Relaxed structures: V2TaSn

Biaxial strain was applied to V2TaSn in the (001) plane. Positive strain is tensile. Indices refer to the conventional cell of the ordered crystal (Cmcm). The atoms and the rest of the lattice relaxed, so that the only stress is the imposed one.

V2TaSn (Cmcm), relaxed in BEEF-vdW (VASP):
{"group": "Cmcm", "cell": {"a": 6.151, "b": 9.413, "c": 4.569}, "sites": [["Sn", "4c", 0, 0.1497, 0.25], ["Ta", "4c", 0, 0.369, 0.75], ["V", "8g", 0.243, 0.3986, 0.25]]}

V2TaSn (Cmcm), -0.75% biaxial strain in the (001) plane, relaxed in r2SCAN (our DFT code):
{"group": "Cmcm", "cell": {"a": 6.059, "b": 9.294, "c": 4.562}, "sites": [["Sn", "4c", 0, 0.1495, 0.75], ["Ta", "4c", 0, 0.3685, 0.25], ["V", "8g", 0.2434, 0.398, 0.75]]}

V2TaSn (Cmcm), -0.75% biaxial strain in the (001) plane, relaxed in PBEsol (our DFT code):
{"group": "Cmcm", "cell": {"a": 6.02, "b": 9.218, "c": 4.537}, "sites": [["Sn", "4c", 0, 0.1487, 0.25], ["Ta", "4c", 0, 0.3686, 0.75], ["V", "8g", 0.2433, 0.3977, 0.25]]}

V2TaSn (Cmcm), -0.75% biaxial strain in the (001) plane, relaxed in BEEF-vdW (VASP):
{"group": "Cmcm", "cell": {"a": 6.105, "b": 9.342, "c": 4.594}, "sites": [["Sn", "4c", 0, 0.149, 0.25], ["Ta", "4c", 0, 0.3687, 0.75], ["V", "8g", 0.2437, 0.3978, 0.25]]}

V2TaSn (Cmcm), -0.75% biaxial strain in the (001) plane, relaxed in HSE06 (our DFT code):
{"group": "Cmcm", "cell": {"a": 6.074, "b": 9.269, "c": 4.528}, "sites": [["Sn", "4c", 0, 0.1501, 0.75], ["Ta", "4c", 0, 0.3682, 0.25], ["V", "8g", 0.2416, 0.3993, 0.75]]}

V2TaSn (Cmcm), -1.5% biaxial strain in the (001) plane, relaxed in r2SCAN (our DFT code):
{"group": "Cmcm", "cell": {"a": 6.013, "b": 9.224, "c": 4.589}, "sites": [["Sn", "4c", 0, 0.1487, 0.25], ["Ta", "4c", 0, 0.3683, 0.75], ["V", "8g", 0.2441, 0.3972, 0.25]]}

V2TaSn (Cmcm), -1.5% biaxial strain in the (001) plane, relaxed in PBEsol (our DFT code):
{"group": "Cmcm", "cell": {"a": 5.974, "b": 9.148, "c": 4.563}, "sites": [["Sn", "4c", 0, 0.1481, 0.25], ["Ta", "4c", 0, 0.3683, 0.75], ["V", "8g", 0.244, 0.397, 0.25]]}

V2TaSn (Cmcm), -1.5% biaxial strain in the (001) plane, relaxed in BEEF-vdW (VASP):
{"group": "Cmcm", "cell": {"a": 6.059, "b": 9.272, "c": 4.62}, "sites": [["Sn", "4c", 0, 0.1482, 0.25], ["Ta", "4c", 0, 0.3685, 0.75], ["V", "8g", 0.2443, 0.3969, 0.25]]}

V2TaSn (Cmcm), -1.5% biaxial strain in the (001) plane, relaxed in HSE06 (our DFT code):
{"group": "Cmcm", "cell": {"a": 6.028, "b": 9.199, "c": 4.569}, "sites": [["Sn", "4c", 0, 0.1489, 0.25], ["Ta", "4c", 0, 0.3683, 0.75], ["V", "8g", 0.2424, 0.3977, 0.25]]}

V2TaSn (Cmcm), -2.25% biaxial strain in the (001) plane, relaxed in r2SCAN (our DFT code):
{"group": "Cmcm", "cell": {"a": 5.967, "b": 9.154, "c": 4.617}, "sites": [["Sn", "4c", 0, 0.1479, 0.25], ["Ta", "4c", 0, 0.3682, 0.75], ["V", "8g", 0.245, 0.3963, 0.25]]}

V2TaSn (Cmcm), -2.25% biaxial strain in the (001) plane, relaxed in PBEsol (our DFT code):
{"group": "Cmcm", "cell": {"a": 5.929, "b": 9.079, "c": 4.59}, "sites": [["Sn", "4c", 0, 0.1475, 0.25], ["Ta", "4c", 0, 0.3682, 0.75], ["V", "8g", 0.2449, 0.3963, 0.25]]}

V2TaSn (Cmcm), -2.25% biaxial strain in the (001) plane, relaxed in BEEF-vdW (VASP):
{"group": "Cmcm", "cell": {"a": 6.013, "b": 9.201, "c": 4.647}, "sites": [["Sn", "4c", 0, 0.1475, 0.75], ["Ta", "4c", 0, 0.3683, 0.25], ["V", "8g", 0.2451, 0.3962, 0.75]]}

V2TaSn (Cmcm), -2.25% biaxial strain in the (001) plane, relaxed in HSE06 (our DFT code):
{"group": "Cmcm", "cell": {"a": 5.982, "b": 9.129, "c": 4.602}, "sites": [["Sn", "4c", 0, 0.1477, 0.75], ["Ta", "4c", 0, 0.3684, 0.25], ["V", "8g", 0.2434, 0.3961, 0.75]]}

V2TaSn (Cmcm), -2.25% biaxial strain in the (001) plane, other dimensions held, relaxed in r2SCAN (our DFT code):
{"group": "Cmcm", "cell": {"a": 5.967, "b": 9.154, "c": 4.538}, "sites": [["Sn", "4c", 0, 0.1483, 0.25], ["Ta", "4c", 0, 0.3679, 0.75], ["V", "8g", 0.2448, 0.3967, 0.25]]}

V2TaSn (Cmcm), -2.25% biaxial strain in the (001) plane, other dimensions held, relaxed in PBEsol (our DFT code):
{"group": "Cmcm", "cell": {"a": 5.929, "b": 9.079, "c": 4.512}, "sites": [["Sn", "4c", 0, 0.1477, 0.25], ["Ta", "4c", 0, 0.368, 0.75], ["V", "8g", 0.2447, 0.3966, 0.25]]}

V2TaSn (Cmcm), -2.25% biaxial strain in the (001) plane, other dimensions held, relaxed in BEEF-vdW (VASP):
{"group": "Cmcm", "cell": {"a": 6.013, "b": 9.201, "c": 4.569}, "sites": [["Sn", "4c", 0, 0.1479, 0.75], ["Ta", "4c", 0, 0.3681, 0.25], ["V", "8g", 0.2451, 0.3965, 0.75]]}

V2TaSn (Cmcm), -2.25% biaxial strain in the (001) plane, other dimensions held, relaxed in HSE06 (our DFT code):
{"group": "Cmcm", "cell": {"a": 5.982, "b": 9.129, "c": 4.504}, "sites": [["Sn", "4c", 0, 0.1487, 0.75], ["Ta", "4c", 0, 0.3675, 0.25], ["V", "8g", 0.2429, 0.3977, 0.75]]}
